Relaxed structures from a DFT study of interstitial B at the 30° Shockley partial in Si (Fd-3m)

They can include metastable forms and reference structures, such as a clean host or a free molecule. Learned potentials proposed many of the starting structures, and made any amorphous part.

The defect in the dipole's cell (BSi576, charge -1), relaxed in r2SCAN:
577
Lattice="20.5541 -18.8822 0.9265 19.5229 18.8822 -0.7957 0 0 15.3992" pbc="T T T"
Si 11.992 6.633 -0.256
Si 12.008 9.005 -0.289
Si 27.569 9.822 -0.278
Si 16.502 5.884 -0.151
Si 25.387 6.665 -0.202
Si 25.365 9.016 -0.198
Si 14.248 9.788 -0.176
Si 16.551 3.528 -0.094
Si 23.177 5.877 -0.143
Si 18.727 6.665 -0.13
Si 18.71 9.021 -0.134
Si 20.933 9.805 -0.138
Si 14.282 12.151 -0.141
Si 20.942 12.162 -0.1
Si 16.518 12.943 -0.09
Si 23.16 12.951 -0.134
Si 23.194 15.307 -0.062
Si 16.605 15.302 0.008
Si 18.831 16.102 0.013
Si 12.377 -0.413 0.133
Si 14.548 0.387 0.058
Si 12.418 -2.781 0.257
Si 28.109 -6.661 0.402
Si 10.289 -6.038 0.428
Si 10.281 -3.729 0.43
Si 8.049 -6.728 0.548
Si 30.36 -5.872 0.538
Si 30.401 -3.487 0.518
Si 5.877 -2.773 0.67
Si 5.95 -0.392 0.848
Si 32.661 -2.738 0.884
Si 3.785 0.408 0.942
Si 39.548 -0.409 1.074
Si 37.354 0.396 1.126
Si 4.063 2.763 1.162
Si 6.332 3.53 1.242
Si 32.84 -0.384 1.285
Si 6.379 5.894 1.317
Si 33.118 3.6 1.423
Si 33.135 5.939 1.469
Si 8.629 6.646 1.52
Si 30.908 2.866 1.62
Si 28.703 6.713 1.585
Si 28.688 9.051 1.618
Si 10.887 9.825 1.603
Si 9.184 -0.626 1.713
Si 10.95 2.693 1.678
Si 26.568 3.508 1.715
Si 13.141 5.869 1.693
Si 26.514 5.872 1.697
Si 24.254 9.804 1.733
Si 24.36 2.733 1.814
Si 13.176 3.509 1.764
Si 19.896 3.524 1.846
Si 19.844 5.879 1.801
Si 15.374 6.656 1.766
Si 22.061 6.663 1.782
Si 15.367 9.016 1.758
Si 22.04 9.016 1.781
Si 17.597 9.802 1.794
Si 17.617 12.162 1.835
Si 24.255 12.152 1.77
Si 19.844 12.949 1.841
Si 22.274 -0.406 1.945
Si 28.841 -0.397 1.856
Si 24.481 0.378 1.891
Si 17.679 2.741 1.851
Si 19.903 15.306 1.928
Si 22.123 16.106 1.896
Si 15.593 -0.402 2.03
Si 11.245 0.366 2.031
Si 17.798 0.388 1.984
Si 17.964 -16.118 2.096
Si 20.19 -15.322 2.079
Si 20.242 -12.964 2.147
Si 20.189 -3.539 2.088
Si 15.717 -2.756 2.113
Si 22.413 -2.759 2.078
Si 15.823 -12.162 2.197
Si 22.471 -12.179 2.164
Si 15.824 -9.813 2.222
Si 22.492 -9.82 2.191
Si 18.04 -9.029 2.185
Si 24.725 -9.04 2.238
Si 18.018 -6.676 2.17
Si 24.718 -6.678 2.211
Si 13.57 -5.909 2.235
Si 20.236 -5.893 2.157
Si 13.521 -3.556 2.182
Si 26.918 -3.531 2.186
Si 30.893 0.603 2.228
Si 11.389 -9.07 2.339
Si 26.952 -5.894 2.293
Si 9.169 -2.886 2.324
Si 29.142 -2.71 2.303
Si 29.207 -9.854 2.407
Si 11.376 -6.731 2.364
Si 31.466 -6.679 2.502
Si 6.944 -5.956 2.493
Si 6.961 -3.618 2.545
Si 33.714 -5.919 2.693
Si 7.255 0.365 2.696
Si 33.767 -3.554 2.8
Si 36.03 -2.781 2.852
Si 2.715 -0.406 2.862
Si 0.523 0.398 2.918
Si 36.291 -0.422 3.05
Si 34.125 0.378 3.138
Si 7.477 2.706 3.15
Si 34.198 2.76 3.304
Si 32.03 6.711 3.412
Si 9.748 3.432 3.536
Si 29.794 3.713 3.508
Si 9.755 5.824 3.481
Si 29.788 6.022 3.521
Si 11.992 6.645 3.59
Si 25.392 6.679 3.623
Si 11.997 9.025 3.559
Si 25.369 9.027 3.639
Si 27.583 9.812 3.569
Si 27.694 0.396 3.748
Si 14.319 2.732 3.729
Si 27.653 2.766 3.66
Si 23.234 3.527 3.734
Si 16.499 5.876 3.704
Si 23.184 5.881 3.698
Si 18.725 6.66 3.723
Si 18.712 9.018 3.718
Si 14.237 9.807 3.669
Si 20.935 9.804 3.714
Si 14.256 12.176 3.708
Si 23.172 12.95 3.716
Si 21.026 2.74 3.774
Si 16.547 3.519 3.761
Si 20.951 12.162 3.751
Si 16.499 12.95 3.762
Si 23.22 15.308 3.79
Si 18.949 -0.399 3.897
Si 25.521 -0.401 3.866
Si 14.439 0.383 3.943
Si 21.15 0.387 3.862
Si 16.546 15.309 3.857
Si 18.787 16.103 3.862
Si 21.275 -16.117 3.998
Si 16.882 -15.318 4.044
Si 23.517 -15.322 4.021
Si 16.841 -3.543 4.032
Si 23.522 -3.543 4.035
Si 19.045 -2.753 3.994
Si 12.225 -0.43 4.041
Si 16.918 -12.962 4.106
Si 23.577 -12.963 4.093
Si 19.137 -12.175 4.081
Si 19.147 -9.818 4.108
Si 21.371 -9.035 4.111
Si 14.694 -6.684 4.147
Si 21.353 -6.679 4.092
Si 16.903 -5.896 4.095
Si 23.579 -5.899 4.117
Si 12.415 -2.776 4.116
Si 25.744 -2.748 4.064
Si 25.82 -12.187 4.159
Si 12.51 -9.839 4.235
Si 25.848 -9.819 4.18
Si 14.715 -9.033 4.156
Si 28.089 -9.039 4.302
Si 28.097 -6.659 4.252
Si 10.247 -5.917 4.286
Si 10.226 -3.556 4.295
Si 30.347 -3.451 4.287
Si 8.047 -6.725 4.399
Si 30.336 -5.842 4.375
Si 5.922 -2.792 4.516
Si 6.13 -0.429 4.637
Si 32.63 -2.742 4.707
Si 3.922 0.391 4.748
Si 30.927 0.612 4.683
Si 32.975 -0.405 5.033
Si 39.491 -0.41 4.965
Si 37.297 0.391 5.033
Si 4.083 2.756 5.003
Si 6.346 3.521 5.076
Si 33.131 3.608 5.248
Si 6.387 5.889 5.159
Si 30.927 2.865 5.344
Si 33.139 5.945 5.316
Si 8.633 6.648 5.366
Si 10.923 2.68 5.545
Si 13.128 5.87 5.546
Si 26.49 5.929 5.548
Si 28.697 6.727 5.481
Si 28.69 9.061 5.489
Si 10.875 9.85 5.452
Si 28.962 -0.346 5.617
Si 13.16 3.501 5.618
Si 26.518 3.59 5.557
Si 19.85 5.877 5.65
Si 15.365 6.656 5.613
Si 22.067 6.659 5.629
Si 15.359 9.019 5.602
Si 22.043 9.012 5.63
Si 17.593 9.802 5.641
Si 24.258 9.793 5.584
Si 24.254 12.142 5.625
Si 17.689 2.74 5.699
Si 24.335 2.754 5.67
Si 19.905 3.523 5.696
Si 17.613 12.162 5.678
Si 19.843 12.95 5.684
Si 22.119 16.106 5.733
Si 15.632 -0.405 5.838
Si 22.229 -0.399 5.816
Si 17.828 0.388 5.809
Si 24.42 0.399 5.777
Si 19.889 15.308 5.766
Si 20.18 -15.321 5.936
Si 20.145 -3.541 5.932
Si 22.346 -2.754 5.915
Si 17.952 -16.12 5.956
Si 20.236 -12.963 6.001
Si 15.826 -12.16 6.045
Si 22.466 -12.175 6.017
Si 22.489 -9.815 6.042
Si 18.039 -9.03 6.037
Si 18.013 -6.677 6.024
Si 20.229 -5.895 6.009
Si 13.536 -3.558 6.033
Si 26.907 -3.506 6.03
Si 15.734 -2.758 5.958
Si 11.089 0.348 5.983
Si 15.823 -9.811 6.073
Si 24.723 -9.033 6.092
Si 24.716 -6.668 6.061
Si 13.578 -5.911 6.078
Si 26.949 -5.875 6.141
Si 29.145 -2.674 6.108
Si 11.392 -9.07 6.165
Si 11.382 -6.734 6.165
Si 29.204 -9.85 6.257
Si 6.94 -5.961 6.35
Si 9.146 -2.875 6.303
Si 31.437 -6.645 6.358
Si 6.947 -3.624 6.425
Si 33.689 -5.901 6.552
Si 33.704 -3.534 6.673
Si 35.975 -2.772 6.715
Si 2.775 -0.405 6.661
Si 0.581 0.395 6.73
Si 7.091 0.396 6.65
Si 36.144 -0.406 6.942
Si 9.141 -0.622 6.958
Si 33.935 0.413 7.05
Si 7.449 2.726 7.021
Si 34.153 2.776 7.163
Si 29.845 3.56 7.343
Si 9.748 5.835 7.335
Si 32.034 6.712 7.264
Si 9.734 3.445 7.392
Si 29.83 5.915 7.361
Si 11.984 6.662 7.44
Si 11.988 9.047 7.411
Si 27.571 9.823 7.424
Si 27.77 0.537 7.47
Si 27.626 2.852 7.468
Si 16.505 5.883 7.55
Si 25.383 6.675 7.497
Si 25.365 9.022 7.502
Si 14.235 9.81 7.514
Si 14.258 12.176 7.549
Si 14.334 2.733 7.571
Si 21.021 2.739 7.634
Si 16.555 3.527 7.607
Si 23.228 3.53 7.6
Si 23.175 5.882 7.557
Si 18.73 6.663 7.571
Si 18.711 9.02 7.566
Si 20.935 9.803 7.562
Si 20.943 12.16 7.599
Si 23.162 12.946 7.566
Si 16.499 12.952 7.603
Si 23.197 15.303 7.637
Si 25.6 -0.375 7.67
Si 21.118 0.385 7.735
Si 16.532 15.311 7.703
Si 18.783 16.103 7.705
Si 21.286 -16.118 7.841
Si 23.459 -3.536 7.85
Si 12.38 -0.413 7.834
Si 18.914 -0.401 7.765
Si 14.553 0.386 7.759
Si 16.856 -15.324 7.899
Si 23.527 -15.324 7.862
Si 23.583 -12.964 7.937
Si 19.13 -12.178 7.934
Si 21.354 -6.678 7.942
Si 16.895 -5.894 7.949
Si 16.841 -3.54 7.895
Si 19.048 -2.754 7.863
Si 25.652 -2.735 7.853
Si 16.907 -12.966 7.959
Si 25.825 -12.19 8.004
Si 19.146 -9.821 7.959
Si 25.849 -9.82 8.029
Si 14.71 -9.035 8.009
Si 21.37 -9.036 7.963
Si 14.685 -6.685 8.001
Si 23.578 -5.892 7.967
Si 12.425 -2.78 7.958
Si 12.498 -9.823 8.087
Si 28.088 -6.651 8.103
Si 10.291 -6.037 8.129
Si 10.287 -3.728 8.131
Si 30.292 -3.422 8.121
Si 28.087 -9.034 8.153
Si 8.052 -6.728 8.249
Si 30.314 -5.815 8.25
Si 5.88 -2.774 8.37
Si 5.951 -0.392 8.548
Si 32.561 -2.723 8.612
Si 3.787 0.41 8.643
Si 39.541 -0.41 8.775
Si 37.345 0.388 8.832
Si 4.065 2.766 8.862
Si 6.333 3.535 8.942
Si 32.807 -0.381 8.988
Si 6.382 5.901 9.018
Si 33.108 3.59 9.13
Si 33.135 5.933 9.173
Si 8.63 6.658 9.22
Si 30.895 2.865 9.309
Si 28.705 6.715 9.292
Si 28.692 9.053 9.32
Si 10.873 9.88 9.309
Si 9.186 -0.626 9.413
Si 28.727 -0.241 9.421
Si 10.951 2.694 9.377
Si 26.548 3.557 9.445
Si 13.139 5.878 9.384
Si 26.505 5.906 9.411
Si 15.361 9.027 9.448
Si 24.257 9.798 9.44
Si 24.353 2.748 9.523
Si 13.176 3.515 9.458
Si 19.847 5.877 9.503
Si 15.371 6.665 9.459
Si 22.064 6.661 9.487
Si 22.041 9.014 9.483
Si 17.593 9.807 9.488
Si 24.257 12.146 9.472
Si 17.609 12.167 9.526
Si 19.839 12.951 9.534
Si 28.767 -2.554 9.641
Si 24.476 0.394 9.604
Si 17.683 2.74 9.553
Si 19.9 3.523 9.552
Si 19.889 15.308 9.611
Si 22.113 16.105 9.585
Si 15.598 -0.403 9.733
Si 22.272 -0.4 9.651
Si 11.246 0.367 9.731
Si 17.803 0.387 9.69
Si 17.956 -16.124 9.798
Si 20.183 -15.324 9.779
Si 20.239 -12.967 9.848
Si 26.703 -3.551 9.806
Si 20.179 -3.536 9.799
Si 15.726 -2.756 9.819
Si 22.395 -2.753 9.795
Si 15.82 -12.163 9.899
Si 22.469 -12.18 9.865
Si 15.824 -9.813 9.923
Si 22.489 -9.821 9.892
Si 18.039 -9.029 9.886
Si 24.72 -9.039 9.941
Si 18.018 -6.676 9.871
Si 24.712 -6.678 9.915
Si 13.573 -5.907 9.936
Si 20.235 -5.892 9.86
Si 13.528 -3.554 9.885
Si 30.85 0.595 9.907
Si 11.391 -9.067 10.04
Si 26.944 -5.891 10.001
Si 9.171 -2.886 10.023
Si 29.21 -9.838 10.109
Si 11.378 -6.729 10.064
Si 31.435 -6.606 10.239
Si 6.945 -5.958 10.194
Si 6.963 -3.619 10.244
Si 33.701 -5.905 10.392
Si 7.257 0.366 10.395
Si 33.682 -3.55 10.553
Si 35.968 -2.784 10.568
Si 2.713 -0.407 10.56
Si 0.522 0.398 10.616
Si 36.27 -0.429 10.751
Si 7.478 2.707 10.848
Si 34.089 0.332 10.868
Si 34.181 2.728 11.014
Si 32.031 6.712 11.114
Si 9.749 3.435 11.233
Si 29.814 3.705 11.224
Si 9.756 5.827 11.177
Si 29.793 6.013 11.225
Si 11.997 9.031 11.247
Si 11.992 6.65 11.281
Si 27.585 9.808 11.274
Si 27.711 0.416 11.431
Si 14.319 2.734 11.424
Si 27.664 2.776 11.365
Si 16.498 5.879 11.399
Si 23.186 5.88 11.407
Si 18.724 6.662 11.421
Si 25.397 6.673 11.351
Si 18.709 9.02 11.413
Si 25.371 9.022 11.354
Si 14.237 9.811 11.364
Si 20.933 9.805 11.412
Si 14.258 12.178 11.402
Si 20.948 12.163 11.446
Si 23.17 12.95 11.414
Si 30.061 -2.211 11.489
Si 21.031 2.739 11.483
Si 16.546 3.522 11.459
Si 23.239 3.526 11.451
Si 16.5 12.95 11.458
Si 16.555 15.31 11.544
Si 23.216 15.308 11.48
Si 18.792 16.103 11.55
Si 18.958 -0.398 11.604
Si 25.544 -0.397 11.568
Si 14.439 0.384 11.64
Si 21.162 0.386 11.576
Si 21.276 -16.115 11.696
Si 16.864 -15.332 11.743
Si 23.519 -15.316 11.72
Si 16.85 -3.542 11.743
Si 19.057 -2.752 11.713
Si 12.226 -0.43 11.741
Si 16.912 -12.971 11.806
Si 23.584 -12.954 11.792
Si 19.132 -12.18 11.78
Si 19.146 -9.821 11.808
Si 21.37 -9.036 11.812
Si 14.695 -6.683 11.848
Si 21.355 -6.678 11.794
Si 16.905 -5.894 11.797
Si 23.581 -5.897 11.823
Si 23.529 -3.539 11.752
Si 12.415 -2.776 11.816
Si 25.754 -2.748 11.785
Si 25.829 -12.17 11.858
Si 12.512 -9.839 11.935
Si 25.87 -9.796 11.879
Si 14.716 -9.031 11.857
Si 28.114 -8.989 11.999
Si 28.168 -6.591 11.959
Si 10.247 -5.917 11.986
Si 10.225 -3.556 11.995
Si 8.048 -6.728 12.101
Si 30.415 -5.703 12.169
Si 5.918 -2.792 12.21
Si 6.13 -0.43 12.334
Si 30.94 0.591 12.338
Si 3.921 0.392 12.444
B 30.699 -3.735 12.52
Si 32.577 -2.896 12.566
Si 39.487 -0.409 12.661
Si 37.291 0.388 12.729
Si 4.083 2.756 12.7
Si 32.933 -0.503 12.755
Si 6.346 3.522 12.773
Si 33.139 3.617 12.949
Si 6.39 5.891 12.856
Si 33.148 5.95 13.015
Si 30.958 2.841 13.055
Si 8.634 6.651 13.062
Si 29.068 -0.515 13.185
Si 10.922 2.68 13.241
Si 13.129 5.867 13.237
Si 28.702 6.715 13.186
Si 28.691 9.052 13.192
Si 10.898 9.815 13.165
Si 13.159 3.499 13.312
Si 26.553 3.535 13.296
Si 19.848 5.879 13.35
Si 26.506 5.89 13.27
Si 15.365 6.655 13.31
Si 22.065 6.661 13.332
Si 15.361 9.017 13.297
Si 22.04 9.014 13.33
Si 17.593 9.801 13.338
Si 24.255 9.796 13.289
Si 24.251 12.145 13.326
Si 17.686 2.742 13.399
Si 24.354 2.738 13.379
Si 19.903 3.524 13.398
Si 17.617 12.16 13.373
Si 19.845 12.95 13.381
Si 22.125 16.107 13.426
Si 15.632 -0.403 13.537
Si 22.256 -0.404 13.528
Si 17.828 0.389 13.509
Si 24.457 0.382 13.493
Si 19.899 15.308 13.455
Si 20.177 -15.322 13.633
Si 17.949 -16.124 13.653
Si 20.236 -12.964 13.699
Si 15.83 -12.153 13.744
Si 22.467 -12.175 13.716
Si 22.493 -9.816 13.74
Si 18.042 -9.025 13.737
Si 18.018 -6.673 13.725
Si 20.235 -5.892 13.712
Si 13.533 -3.559 13.733
Si 20.177 -3.538 13.651
Si 27.021 -3.534 13.711
Si 15.73 -2.757 13.66
Si 22.393 -2.757 13.651
Si 11.086 0.347 13.681
Si 15.829 -9.806 13.773
Si 24.728 -9.034 13.789
Si 24.726 -6.673 13.759
Si 13.577 -5.911 13.778
Si 26.964 -5.89 13.838
Si 29.361 -2.915 13.841
Si 11.391 -9.072 13.865
Si 11.381 -6.735 13.865
Si 29.215 -9.847 13.95
Si 6.937 -5.96 14.048
Si 9.142 -2.875 14
Si 31.479 -6.704 14.056
Si 6.942 -3.623 14.122
Si 33.721 -5.93 14.274
Si 7.088 0.394 14.349
Si 33.849 -3.57 14.405
Si 36.063 -2.774 14.436
Si 2.775 -0.405 14.357
Si 0.581 0.396 14.425
Si 36.143 -0.403 14.643
Si 9.139 -0.622 14.656
Si 33.925 0.409 14.724
Si 7.447 2.724 14.718
Si 34.159 2.772 14.857
Si 29.859 3.53 15.041
Si 9.748 5.83 15.031
Si 32.03 6.707 14.96
Si 9.732 3.442 15.09
Si 29.83 5.892 15.066
Si 27.88 0.317 15.191
Si 27.687 2.694 15.18
Si 14.33 2.735 15.27
Si 21.022 2.737 15.332
Si 23.232 3.523 15.297
Si 25.649 -0.415 15.387
Si 21.122 0.383 15.432
Si 21.287 -16.117 15.538
Si 18.916 -0.401 15.463
Si 16.86 -15.324 15.597
Si 23.528 -15.324 15.559
Si 23.584 -12.964 15.635
Si 19.132 -12.177 15.632
Si 21.362 -6.676 15.641
Si 16.894 -5.895 15.648
Si 16.84 -3.54 15.594
Si 23.567 -3.541 15.574
Si 19.048 -2.754 15.562
Si 25.811 -2.762 15.589
Si 16.91 -12.965 15.656
Si 25.827 -12.193 15.702
Si 19.15 -9.819 15.657
Si 25.854 -9.823 15.726
Si 14.708 -9.038 15.707
Si 21.375 -9.034 15.661
Si 14.683 -6.687 15.701
Si 23.59 -5.897 15.665
Si 12.495 -9.828 15.786
Si 28.094 -9.041 15.848
